Relaxed structures from a DFT study of an adlayer of CoCp on Co(0001)

They can include metastable forms and reference structures, such as a clean host or a free molecule. Learned potentials proposed many of the starting structures, and made any amorphous part.

A slab (C30Co106H30, net moment 165.5 μB), relaxed in rev-vdW-DF2 with the first 50 atoms held:
166
Lattice="12.3913 0 0 -6.1956 10.7311 0 0 0 25" pbc="T T F"
Co 0 1.431 6
Co 2.478 1.431 6
Co 4.956 1.431 6
Co 7.435 1.431 6
Co 9.913 1.431 6
Co -1.239 3.577 6
Co 1.239 3.577 6
Co 3.717 3.577 6
Co 6.196 3.577 6
Co 8.674 3.577 6
Co -2.478 5.723 6
Co 0 5.723 6
Co 2.478 5.723 6
Co 4.957 5.723 6
Co 7.435 5.723 6
Co -3.717 7.87 6
Co -1.239 7.87 6
Co 1.239 7.87 6
Co 3.717 7.87 6
Co 6.196 7.87 6
Co -4.957 10.016 6
Co -2.478 10.016 6
Co 0 10.016 6
Co 2.478 10.016 6
Co 4.957 10.016 6
Co 1.239 0.715 8.001
Co 3.717 0.715 8.001
Co 6.196 0.715 8.001
Co 8.674 0.715 8.001
Co 11.152 0.715 8.001
Co 0 2.862 8.001
Co 2.478 2.862 8.001
Co 4.957 2.862 8.001
Co 7.435 2.862 8.001
Co 9.913 2.862 8.001
Co -1.239 5.008 8.001
Co 1.239 5.008 8.001
Co 3.717 5.008 8.001
Co 6.196 5.008 8.001
Co 8.674 5.008 8.001
Co -2.478 7.154 8.001
Co 0 7.154 8.001
Co 2.478 7.154 8.001
Co 4.957 7.154 8.001
Co 7.435 7.154 8.001
Co -3.717 9.3 8.001
Co -1.239 9.3 8.001
Co 1.239 9.3 8.001
Co 3.717 9.3 8.001
Co 6.196 9.3 8.001
Co -0.012 1.417 10.041
Co 2.445 1.435 9.994
Co 4.976 1.436 9.985
Co 7.431 1.442 10.027
Co 9.925 1.432 10.028
Co 1.234 3.564 10.009
Co 3.712 3.56 10.004
Co -0.021 5.721 10.015
Co 2.482 5.726 10.037
Co 4.979 5.718 10.005
Co -1.248 7.876 10.034
Co 1.25 7.859 10.011
Co 3.716 7.861 10.003
Co 6.22 7.88 10.041
Co -4.955 10.018 10.046
Co -0.003 10.017 10.014
Co 2.482 10.001 9.984
Co -1.263 3.587 10.075
Co 6.222 3.596 10.069
Co 8.673 3.562 10.065
Co -2.466 5.734 10.073
Co 7.429 5.738 10.073
Co -3.709 7.861 10.097
Co -2.483 10.015 10.066
Co 4.949 10.004 10.059
Co 6.132 0.681 11.949
Co 8.661 0.654 11.891
Co 3.691 0.87 11.899
Co -0.002 2.828 11.947
Co 4.962 2.879 11.933
Co 1.226 4.973 11.928
Co 3.754 4.973 11.937
Co 0.025 7.16 11.942
Co 4.938 7.16 11.906
Co 1.232 9.278 11.925
Co 1.256 0.733 11.994
Co 11.175 0.671 12.019
Co 2.465 2.914 12.001
Co 8.678 5.006 11.978
Co 2.485 7.128 12.032
Co -1.23 9.331 12.026
Co 3.672 9.262 12.002
Co 6.173 9.339 12.013
Co 7.423 2.847 12.091
Co 9.919 2.843 12.077
Co -1.242 4.996 12.119
Co 6.205 5.01 12.121
Co -2.463 7.176 12.095
Co 7.462 7.159 12.101
Co -3.728 9.339 12.053
H 8.628 0.5 13.576
C 8.591 1.681 13.564
C 5.863 6.604 13.599
H 4.874 7.222 13.622
C -0.749 6.493 13.668
H 0.265 7.066 13.687
Co 2.499 5.295 13.793
Co -2.385 10.47 13.761
Co 4.591 9.833 14.031
Co 7.492 4.295 14.108
Co 9.815 4.258 14.093
Co -3.63 6.32 14.093
H 6.431 1.625 14.165
C 7.371 2.179 14.241
H 0.233 4.526 14.169
C 6.976 7.365 14.249
H 6.964 8.458 14.219
H 10.7 1.738 14.321
C 9.742 2.261 14.315
C -0.667 5.134 14.264
H 4.787 4.793 14.412
C 5.731 5.344 14.374
C -1.796 7.193 14.444
H -1.791 8.28 14.474
H 2.976 2.352 14.716
H 1.167 0.342 14.79
C 2.208 0.281 15.104
C 3.159 1.343 15.069
H 2.305 8.519 15.133
C 7.76 2.863 15.449
C 3.218 9.04 15.409
C 9.212 2.926 15.487
H 1.509 3.754 15.481
C -1.459 5.108 15.469
C 6.603 5.418 15.517
C 7.36 6.657 15.454
C 4.397 0.84 15.56
C -2.185 6.366 15.554
H 4.692 7.371 15.592
C 4.492 8.436 15.62
C -3.324 9.854 15.611
H 8.737 0.417 15.667
H 5.308 1.411 15.699
C 2.206 4.555 15.749
H -3.766 8.874 15.748
C 3.352 10.429 15.674
H 0.851 6.378 15.822
C -1.972 10.2 15.897
C 5.416 9.46 15.975
C 4.717 10.694 16
C 1.787 5.9 16.101
H 6.464 9.325 16.22
H 11.342 0.929 16.256
H 7.142 2.926 16.347
H -1.209 4.503 16.342
H -1.212 9.544 16.316
H 9.748 3.038 16.43
H 7.728 7.137 16.364
H 6.413 4.901 16.457
H -2.583 6.739 16.498
H 3.924 3.339 16.559
C 3.377 4.278 16.552
C 2.683 6.392 17.055
C 3.656 5.394 17.329
H 2.64 7.376 17.519
H 4.486 5.498 18.027

A slab (C30Co106H30, net moment 170.2 μB), relaxed in rev-vdW-DF2 with the first 50 atoms held:
166
Lattice="12.3913 0 0 -6.1956 10.7311 0 0 0 25" pbc="T T F"
Co 0 1.431 6
Co 2.478 1.431 6
Co 4.956 1.431 6
Co 7.435 1.431 6
Co 9.913 1.431 6
Co -1.239 3.577 6
Co 1.239 3.577 6
Co 3.717 3.577 6
Co 6.196 3.577 6
Co 8.674 3.577 6
Co -2.478 5.723 6
Co 0 5.723 6
Co 2.478 5.723 6
Co 4.957 5.723 6
Co 7.435 5.723 6
Co -3.717 7.87 6
Co -1.239 7.87 6
Co 1.239 7.87 6
Co 3.717 7.87 6
Co 6.196 7.87 6
Co -4.957 10.016 6
Co -2.478 10.016 6
Co 0 10.016 6
Co 2.478 10.016 6
Co 4.957 10.016 6
Co 1.239 0.715 8.001
Co 3.717 0.715 8.001
Co 6.196 0.715 8.001
Co 8.674 0.715 8.001
Co 11.152 0.715 8.001
Co 0 2.862 8.001
Co 2.478 2.862 8.001
Co 4.957 2.862 8.001
Co 7.435 2.862 8.001
Co 9.913 2.862 8.001
Co -1.239 5.008 8.001
Co 1.239 5.008 8.001
Co 3.717 5.008 8.001
Co 6.196 5.008 8.001
Co 8.674 5.008 8.001
Co -2.478 7.154 8.001
Co 0 7.154 8.001
Co 2.478 7.154 8.001
Co 4.957 7.154 8.001
Co 7.435 7.154 8.001
Co -3.717 9.3 8.001
Co -1.239 9.3 8.001
Co 1.239 9.3 8.001
Co 3.717 9.3 8.001
Co 6.196 9.3 8.001
Co -0.004 1.413 10.026
Co 7.446 1.427 10.023
Co -1.244 3.567 9.986
Co 1.252 3.556 10.02
Co 6.187 3.564 10.047
Co 8.671 3.573 10.008
Co -2.48 5.723 10.003
Co 0 5.716 9.976
Co 2.495 5.707 9.999
Co 4.94 5.725 10.014
Co 7.436 5.748 10.038
Co -3.723 7.854 10.045
Co -1.25 7.884 10.027
Co 1.237 7.881 9.978
Co 6.22 7.866 10.046
Co -4.961 10.036 10.019
Co -2.452 10.004 10.044
Co 2.488 10.02 10.039
Co 4.941 10.006 10.042
Co 2.469 1.438 10.073
Co 9.91 1.431 10.073
Co 4.962 1.455 10.062
Co 3.721 3.557 10.114
Co 3.722 7.878 10.081
Co -0.015 10.028 10.068
Co -0.034 2.863 11.916
Co -1.24 4.998 11.899
Co 1.235 5.003 11.892
Co 6.193 5.041 11.895
Co 8.687 5.022 11.929
Co 0.015 7.106 11.899
Co 2.416 7.127 11.941
Co -3.749 9.336 11.939
Co 1.273 9.315 11.931
Co 6.171 9.307 11.944
Co 3.713 0.7 11.984
Co 6.201 0.719 12.004
Co 11.104 0.696 12.018
Co 7.47 2.864 11.965
Co 9.922 2.926 12.012
Co 3.701 5.061 12.004
Co -2.454 7.123 11.992
Co 4.976 7.154 12.008
Co 1.226 0.701 12.087
Co 8.684 0.695 12.058
Co 2.472 2.879 12.121
Co 3.713 9.307 12.132
Co 4.957 2.898 12.187
Co 7.458 7.174 12.157
Co -1.206 9.255 12.201
C 0.812 2.25 13.63
H -0.234 2.757 13.643
H 0.315 6.993 13.586
C 6.45 2.623 13.702
H 7.533 3.045 13.689
H 6.505 6.936 13.664
C -0.558 7.758 13.684
Co 3.579 7.551 13.812
Co 9.727 1.69 13.939
Co 4.919 0.093 13.993
Co -3.355 8.205 13.953
Co -3.59 10.566 13.96
H 5.556 4.658 14.116
H 0.962 9.324 14.11
H -0.167 0.308 14.197
C 0.765 0.881 14.216
Co 3.625 2.061 14.158
C 5.468 3.57 14.226
C -0.107 9.073 14.184
C 1.801 3.004 14.432
C 7.381 7.133 14.385
C 6.323 1.377 14.521
H 1.727 4.091 14.485
C -1.628 7.3 14.584
H 7.223 0.79 14.702
H -1.861 6.243 14.701
H 8.104 5.058 14.818
H 6.643 9.15 15.028
H 3.265 4.989 15.15
C 7.863 6.046 15.204
H 1.141 6.642 15.32
C 7.232 8.274 15.282
C 1.628 0.863 15.384
C 4.836 3 15.386
C 3.3 6.045 15.378
C 2.183 6.926 15.433
C -0.897 9.393 15.358
C 5.308 1.645 15.529
C 2.208 2.182 15.548
H -2.314 4.378 15.498
C -1.857 8.312 15.555
C 10.001 3.307 15.659
H 5.479 6.387 15.745
C 4.476 6.79 15.663
C 2.675 8.225 15.737
C -1.304 2.415 15.81
C 8.801 2.564 15.816
H -0.257 2.696 15.806
H 7.797 2.975 15.842
C 4.086 8.142 15.877
H 2.075 9.118 15.868
C 10.572 1.113 16.016
C 9.152 1.201 16.032
H 4.747 8.96 16.135
H 1.518 0.161 16.216
H 11.16 0.219 16.198
H 4.407 3.589 16.197
H -0.486 9.909 16.231
H 8.47 0.392 16.274
H 5.185 1.101 16.465
H 2.545 2.559 16.515
C 7.966 6.489 16.527
H -2.385 8.158 16.493
C 7.563 7.844 16.584
H 8.319 5.893 17.369
H -4.876 8.453 17.488

A slab (C35Co107H35, net moment 171.8 μB), relaxed in rev-vdW-DF2 with the first 50 atoms held:
177
Lattice="12.3913 0 0 -6.1956 10.7311 0 0 0 25" pbc="T T F"
Co 0 1.431 6
Co 2.478 1.431 6
Co 4.956 1.431 6
Co 7.435 1.431 6
Co 9.913 1.431 6
Co -1.239 3.577 6
Co 1.239 3.577 6
Co 3.717 3.577 6
Co 6.196 3.577 6
Co 8.674 3.577 6
Co -2.478 5.723 6
Co 0 5.723 6
Co 2.478 5.723 6
Co 4.957 5.723 6
Co 7.435 5.723 6
Co -3.717 7.87 6
Co -1.239 7.87 6
Co 1.239 7.87 6
Co 3.717 7.87 6
Co 6.196 7.87 6
Co -4.957 10.016 6
Co -2.478 10.016 6
Co 0 10.016 6
Co 2.478 10.016 6
Co 4.957 10.016 6
Co 1.239 0.715 8.001
Co 3.717 0.715 8.001
Co 6.196 0.715 8.001
Co 8.674 0.715 8.001
Co 11.152 0.715 8.001
Co 0 2.862 8.001
Co 2.478 2.862 8.001
Co 4.957 2.862 8.001
Co 7.435 2.862 8.001
Co 9.913 2.862 8.001
Co -1.239 5.008 8.001
Co 1.239 5.008 8.001
Co 3.717 5.008 8.001
Co 6.196 5.008 8.001
Co 8.674 5.008 8.001
Co -2.478 7.154 8.001
Co 0 7.154 8.001
Co 2.478 7.154 8.001
Co 4.957 7.154 8.001
Co 7.435 7.154 8.001
Co -3.717 9.3 8.001
Co -1.239 9.3 8.001
Co 1.239 9.3 8.001
Co 3.717 9.3 8.001
Co 6.196 9.3 8.001
Co -0.015 1.442 10.032
Co 2.458 1.425 10.01
Co 4.936 1.441 9.981
Co 7.439 1.434 10.024
Co 1.216 3.589 9.998
Co 3.685 3.583 10.033
Co 6.194 3.577 10.036
Co 8.665 3.579 10.015
Co -2.468 5.728 10.024
Co 2.468 5.728 10.05
Co 7.429 5.729 10.019
Co -3.713 7.871 10.05
Co 3.733 7.856 10.03
Co 6.2 7.854 10.03
Co -4.968 10.02 10.015
Co -2.46 10.009 10.034
Co 0.003 10.002 10.036
Co 2.48 10.018 10.041
Co 4.956 10.001 9.998
Co 9.903 1.44 10.056
Co -1.251 3.592 10.071
Co -0.012 5.729 10.057
Co 4.934 5.691 10.064
Co -1.23 7.893 10.058
Co 1.261 7.885 10.069
Co 3.687 0.76 11.923
Co 6.124 0.782 11.885
Co 8.684 5.029 11.928
Co 3.737 9.282 11.939
Co 6.199 9.264 11.948
Co 11.144 0.642 11.964
Co 1.18 0.725 11.983
Co 8.687 0.723 12.02
Co 2.357 2.837 11.958
Co -0.075 2.894 12.021
Co 4.942 2.877 11.954
Co 7.445 2.869 12.003
Co 9.878 2.896 12.03
Co 1.203 4.993 11.999
Co 6.249 5.003 12.004
Co -2.443 7.145 11.997
Co 4.996 7.094 11.983
Co 0.045 7.164 12.02
Co 2.533 7.16 12.038
Co 7.465 7.152 12.035
Co -3.729 9.324 11.968
Co 3.62 4.94 12.11
Co -1.251 5.038 12.094
Co -1.218 9.318 12.101
Co 1.26 9.391 12.075
H 1.067 0.69 13.68
H 5.787 0.846 13.719
C 3.962 6.371 13.702
C -0.037 10.503 13.661
H -2.545 10.7 13.735
H 8.19 0.656 13.834
C 1.968 1.447 13.75
Co 10.984 1.854 13.815
H 5.093 6.426 13.771
Co 6.097 3.523 13.947
Co -3.596 8.102 13.878
C 1.424 10.418 13.877
Co 3.667 3.108 13.974
Co -1.21 7.677 13.985
Co 1.367 7.893 13.98
C 3.282 0.936 14.123
Co 0.395 5.773 14.061
C 3.35 5.078 14.162
H -2.221 4.84 14.276
H 8.859 3.125 14.536
H 7.923 5.669 14.511
C 3.298 7.444 14.472
C -0.688 9.548 14.61
C 1.739 2.501 14.728
H 0.867 3.143 14.703
H 3.878 8.346 14.675
H -4.846 9.986 14.709
H 4.171 4.518 14.786
C -1.636 5.477 14.942
C 7.929 3.464 14.978
C 7.45 4.814 14.983
C 2.191 5.46 15.033
C 1.647 9.577 15.038
H 6.102 7.784 15.055
H -1.626 9.812 15.1
H 5.072 10.205 15.081
C 3.735 1.541 15.332
H 9.109 1.091 15.372
C 2.351 6.862 15.383
C 0.397 9.025 15.435
C -4.557 9.178 15.379
C -2.159 6.7 15.547
C 11.243 0.433 15.595
H -3.247 6.878 15.595
C 10.12 1.337 15.674
C 2.738 2.471 15.732
C 7.015 2.67 15.729
C 6.251 4.847 15.733
C 6.921 8.105 15.695
H 2.543 9.602 15.658
H -0.265 3.955 15.796
H 1.931 4.777 15.838
C -0.57 4.997 15.76
H 4.623 1.255 15.887
H 7.097 1.604 15.935
H 5.637 5.721 15.928
C 5.984 3.529 16.194
H 2.101 7.253 16.372
H 0.226 8.521 16.383
C -0.198 0.87 16.549
H 2.754 3.068 16.642
C -3.75 9.385 16.559
C 10.417 2.301 16.69
H -2.983 10.147 16.68
H 0.757 0.393 16.752
H 5.149 3.244 16.826
C -1.403 6.879 16.776
C -0.464 5.882 16.896
H 9.773 3.128 16.982
C 7.198 7.67 16.995
C -0.713 2.002 17.217
H 6.703 6.862 17.53
H -1.577 7.687 17.483
C -4.145 8.47 17.525
H 0.254 5.772 17.71
H -0.202 2.564 17.998
H -3.716 8.361 18.52

A slab (C35Co107H35, net moment 174.9 μB), relaxed in rev-vdW-DF2 with the first 50 atoms held:
177
Lattice="12.3913 0 0 -6.1956 10.7311 0 0 0 25" pbc="T T F"
Co 0 1.431 6
Co 2.478 1.431 6
Co 4.956 1.431 6
Co 7.435 1.431 6
Co 9.913 1.431 6
Co -1.239 3.577 6
Co 1.239 3.577 6
Co 3.717 3.577 6
Co 6.196 3.577 6
Co 8.674 3.577 6
Co -2.478 5.723 6
Co 0 5.723 6
Co 2.478 5.723 6
Co 4.957 5.723 6
Co 7.435 5.723 6
Co -3.717 7.87 6
Co -1.239 7.87 6
Co 1.239 7.87 6
Co 3.717 7.87 6
Co 6.196 7.87 6
Co -4.957 10.016 6
Co -2.478 10.016 6
Co 0 10.016 6
Co 2.478 10.016 6
Co 4.957 10.016 6
Co 1.239 0.715 8.001
Co 3.717 0.715 8.001
Co 6.196 0.715 8.001
Co 8.674 0.715 8.001
Co 11.152 0.715 8.001
Co 0 2.862 8.001
Co 2.478 2.862 8.001
Co 4.957 2.862 8.001
Co 7.435 2.862 8.001
Co 9.913 2.862 8.001
Co -1.239 5.008 8.001
Co 1.239 5.008 8.001
Co 3.717 5.008 8.001
Co 6.196 5.008 8.001
Co 8.674 5.008 8.001
Co -2.478 7.154 8.001
Co 0 7.154 8.001
Co 2.478 7.154 8.001
Co 4.957 7.154 8.001
Co 7.435 7.154 8.001
Co -3.717 9.3 8.001
Co -1.239 9.3 8.001
Co 1.239 9.3 8.001
Co 3.717 9.3 8.001
Co 6.196 9.3 8.001
Co 0.011 1.416 10.016
Co 2.487 1.406 10.038
Co 7.439 1.434 10.042
Co -1.252 3.57 10.01
Co 1.226 3.583 9.962
Co 3.711 3.568 9.976
Co 6.199 3.573 10.035
Co -0.004 5.731 10.023
Co 4.954 5.721 10.002
Co 7.443 5.718 10.044
Co 2.486 5.752 10.03
Co -1.261 7.875 10.016
Co 1.256 7.869 10.043
Co 3.693 7.888 10.038
Co 6.191 7.882 10.008
Co -0.008 10.001 10.015
Co 4.956 1.416 10.07
Co 9.905 1.425 10.075
Co 8.665 3.584 10.061
Co -2.483 5.71 10.051
Co -3.726 7.872 10.056
Co -4.95 10.008 10.068
Co -2.485 10.011 10.059
Co 2.483 10.038 10.071
Co 4.945 10.025 10.059
Co 0.001 2.872 11.906
Co 2.436 2.859 11.878
Co 3.702 4.904 11.947
Co 1.267 4.972 11.933
Co 4.925 7.156 11.899
Co 1.266 0.721 12.006
Co 6.234 0.667 12.015
Co 11.194 0.758 12.025
Co 7.39 2.848 12.008
Co 4.939 2.851 11.994
Co 9.899 2.861 11.979
Co -1.198 4.963 11.99
Co 6.182 5.012 11.965
Co -2.476 7.119 12.016
Co -0.008 7.23 11.959
Co 7.395 7.164 11.986
Co -1.241 9.319 12.034
Co 1.253 9.325 11.972
Co 6.181 9.313 11.976
Co 3.753 0.717 12.092
Co 8.668 0.738 12.126
Co 8.664 5.019 12.078
Co 2.456 7.176 12.149
Co -3.702 9.257 12.054
Co 3.707 9.336 12.062
C 4.515 5.545 13.627
C 3.975 6.91 13.733
Co 0.315 5.943 13.764
Co 10.131 0.085 13.948
H 0.661 0.708 13.858
Co 5.481 1.728 13.916
Co 3.157 2.386 14.025
C 3.397 4.617 13.961
H 5.541 5.331 13.978
Co -2.14 5.645 14.016
Co -3.854 7.271 14.004
Co -1.403 7.938 13.98
H 4.577 7.766 14.052
C 2.624 6.828 14.245
C 1.503 1.182 14.406
H -1.202 2.954 14.392
H 8.568 3.314 14.404
H 6.382 8.261 14.392
H -3.128 10.313 14.44
C 2.252 5.441 14.467
H 0.949 8.858 14.496
H 3.849 3.839 14.669
C 2.714 0.533 14.828
H 2.234 7.647 14.833
H 7.445 1.495 14.93
C -1.699 3.777 14.893
H 6.481 4.01 14.875
C 9.285 3.969 14.886
H -1.161 10.3 14.908
H 0.638 3.156 15.007
C 1.402 2.403 15.139
C 6.847 7.757 15.244
C 0.223 8.611 15.27
H 1.846 5.153 15.45
C -0.952 9.401 15.488
C 6.687 1.896 15.617
C 6.232 3.264 15.626
C -1.11 4.822 15.68
C 8.991 5.133 15.656
H -3.858 9.178 15.707
C 3.986 9.53 15.738
H 6.198 9.901 15.74
H 3.93 8.45 15.762
C 5.189 10.292 15.756
C 11.033 0.92 15.897
C 3.314 1.32 15.858
H 7.996 5.494 15.906
H 5.266 6.294 15.907
H 1.848 10.168 15.905
C 2.895 10.437 15.858
C 9.623 1.015 15.963
H -0.659 1.735 16.02
C 2.497 2.465 16.049
H -0.077 4.899 16.013
C -4.442 8.31 15.982
H 9.058 1.919 16.14
C 6.158 6.87 16.137
C -2.173 5.651 16.156
H 4.224 1.103 16.41
C 0.461 7.862 16.469
H 2.72 3.276 16.74
H 1.291 7.182 16.657
H -2.062 6.52 16.793
C -1.41 9.127 16.81
C 6.412 1.358 16.915
C 5.648 3.516 16.88
H 5.211 4.457 17.206
H 6.639 0.352 17.256
C -4.463 7.747 17.276
H -2.272 9.582 17.293
C 6.819 6.879 17.369
C -0.538 8.198 17.399
C 5.785 2.35 17.674
H -3.754 7.956 18.075
H 6.552 6.282 18.24
H -0.632 7.784 18.403
H 5.436 2.237 18.7

A slab (C35Co107H35, net moment 170.9 μB), relaxed in rev-vdW-DF2 with the first 50 atoms held:
177
Lattice="12.3913 0 0 -6.1956 10.7311 0 0 0 25" pbc="T T F"
Co 0 1.431 6
Co 2.478 1.431 6
Co 4.956 1.431 6
Co 7.435 1.431 6
Co 9.913 1.431 6
Co -1.239 3.577 6
Co 1.239 3.577 6
Co 3.717 3.577 6
Co 6.196 3.577 6
Co 8.674 3.577 6
Co -2.478 5.723 6
Co 0 5.723 6
Co 2.478 5.723 6
Co 4.957 5.723 6
Co 7.435 5.723 6
Co -3.717 7.87 6
Co -1.239 7.87 6
Co 1.239 7.87 6
Co 3.717 7.87 6
Co 6.196 7.87 6
Co -4.957 10.016 6
Co -2.478 10.016 6
Co 0 10.016 6
Co 2.478 10.016 6
Co 4.957 10.016 6
Co 1.239 0.715 8.001
Co 3.717 0.715 8.001
Co 6.196 0.715 8.001
Co 8.674 0.715 8.001
Co 11.152 0.715 8.001
Co 0 2.862 8.001
Co 2.478 2.862 8.001
Co 4.957 2.862 8.001
Co 7.435 2.862 8.001
Co 9.913 2.862 8.001
Co -1.239 5.008 8.001
Co 1.239 5.008 8.001
Co 3.717 5.008 8.001
Co 6.196 5.008 8.001
Co 8.674 5.008 8.001
Co -2.478 7.154 8.001
Co 0 7.154 8.001
Co 2.478 7.154 8.001
Co 4.957 7.154 8.001
Co 7.435 7.154 8.001
Co -3.717 9.3 8.001
Co -1.239 9.3 8.001
Co 1.239 9.3 8.001
Co 3.717 9.3 8.001
Co 6.196 9.3 8.001
Co -0.013 1.436 10.006
Co 2.476 1.444 9.999
Co 4.965 1.436 10.009
Co 7.426 1.43 10.021
Co 9.917 1.43 10.02
Co 1.242 3.585 10.032
Co 3.71 3.585 10.033
Co -0.008 5.711 10.037
Co 4.961 5.709 10.036
Co -1.261 7.862 10.018
Co 1.234 7.86 9.991
Co 3.719 7.86 9.99
Co 6.214 7.86 10.015
Co -4.938 10.012 10.045
Co -2.499 10.014 10.047
Co -0.008 10.019 10.013
Co 2.477 9.993 9.985
Co 4.962 10.018 10.012
Co -1.266 3.59 10.071
Co 6.218 3.588 10.071
Co 8.672 3.551 10.06
Co -2.473 5.737 10.065
Co 2.477 5.729 10.067
Co 7.426 5.736 10.065
Co -3.719 7.876 10.126
Co 8.669 0.649 11.905
Co 0.003 2.86 11.936
Co 4.946 2.862 11.939
Co 0.013 7.19 11.926
Co 4.937 7.187 11.921
Co 1.219 9.307 11.928
Co 3.731 9.308 11.928
Co 6.132 0.685 11.995
Co 11.206 0.685 11.992
Co 1.229 0.768 11.95
Co 3.714 0.772 11.958
Co 2.475 2.857 12.013
Co 1.274 5.004 12.022
Co 3.676 5.005 12.023
Co 8.671 4.977 11.962
Co 2.476 7.249 11.995
Co -1.261 9.316 11.965
Co 6.213 9.311 11.96
Co 7.415 2.811 12.084
Co 9.925 2.809 12.082
Co -1.253 4.988 12.082
Co 6.202 4.988 12.083
Co -2.493 7.156 12.111
Co 7.44 7.155 12.109
Co -3.72 9.391 12.164
H 8.669 0.423 13.617
C 8.669 1.602 13.611
C 5.89 6.645 13.603
C -0.946 6.654 13.604
H 4.894 7.247 13.657
H 0.047 7.261 13.662
Co -5.942 10.521 13.898
Co -1.542 10.52 13.907
Co 2.455 0.837 13.978
Co 2.463 6.17 13.961
Co 7.5 4.221 14.074
Co 9.84 4.221 14.07
H 4.701 4.847 14.145
H 0.252 4.864 14.136
Co 8.668 6.233 14.073
C -0.752 5.29 14.184
C 5.7 5.285 14.192
H 6.53 1.632 14.297
H 10.806 1.638 14.303
C 7.481 2.172 14.296
C 9.854 2.176 14.3
H 1.065 3.31 14.418
H 3.753 3.347 14.424
C -2.03 7.267 14.409
C 6.972 7.268 14.405
H 7.107 8.35 14.445
H -2.171 8.348 14.453
H 4.999 8.938 14.78
H -0.084 8.959 14.818
C 1.706 2.591 14.912
C 3.132 2.608 14.914
C -1.507 5.197 15.414
C 6.457 5.201 15.42
C 7.938 2.872 15.475
C 9.39 2.875 15.477
C -2.317 6.395 15.523
C 7.262 6.403 15.523
H 2.453 8.751 15.454
C -0.429 9.714 15.534
C 5.325 9.694 15.503
H 9.61 0.134 15.606
C 2.457 7.679 15.619
H 7.665 0.172 15.677
C 1.27 1.459 15.661
C 3.591 1.488 15.669
C 1.314 6.856 15.808
C 3.608 6.861 15.795
H 0.285 7.196 15.829
H 4.636 7.207 15.811
H 0.241 1.24 15.95
H 4.624 1.287 15.958
C 3.176 5.538 16.048
C 2.438 0.783 16.131
C 1.756 5.534 16.056
C 0.543 10.593 16.142
C 4.331 10.561 16.093
H -1.188 4.622 16.285
H 6.144 4.629 16.294
H 1.131 4.677 16.283
H 3.808 4.686 16.273
H 7.357 2.945 16.395
H 9.967 2.954 16.398
H -2.713 6.726 16.482
H 7.658 6.741 16.48
H -2.283 8.81 16.491
H 7.164 8.802 16.499
C -1.408 9.446 16.576
C 6.282 9.429 16.567
H -3.75 10.637 16.763
C 10.895 0.131 17.393
C 6.336 0.166 17.431
C -1.074 10.188 17.696
C 5.914 10.163 17.683
H 6.868 0.804 18.137
H 10.341 0.76 18.089
H -1.645 10.234 18.623
H 6.463 10.21 18.623
